Relaxed point defects in URh2B2C (I4/mmm)

Each is one defect in a periodic cell, named by the atoms that it adds and removes. Nearby atoms may have rearranged, and its site needn't be the most stable one. Unless it was free, the lattice is the bulk crystal's, which may come from another functional.

One interstitial H atom (B8C4HRh8U4, net moment 0.2 μB), relaxed in r2SCAN with the lattice free:
25
Lattice="1.8843 1.8757 5.1948 -7.528 0.0005 -0.0033 5.6486 -5.7341 5.2354" pbc="T T T"
Rh -3.762 -1.915 2.575
Rh 0.01 -1.919 2.606
Rh -5.639 -0.011 2.596
Rh -1.877 -0.007 2.603
B 0.011 -3.821 3.712
B -3.764 -0.007 3.674
B 0.012 0 3.678
B 3.752 -3.85 3.782
U -1.876 -1.919 5.068
U -1.875 -5.724 5.226
U 1.89 -5.729 5.232
C -0.011 -3.813 5.229
U 1.888 -1.919 5.209
C -3.754 -0.031 5.191
C 0.01 -0.035 5.195
C 3.79 -3.79 5.269
B 0.029 -3.869 6.739
B -3.781 -0.008 6.701
B 0.037 -0.004 6.707
B 3.752 -3.853 6.776
H -1.82 -1.85 7.379
Rh 1.886 -3.837 7.836
Rh 5.656 -3.844 7.829
Rh 0.005 -1.937 7.8
Rh 3.772 -1.93 7.825
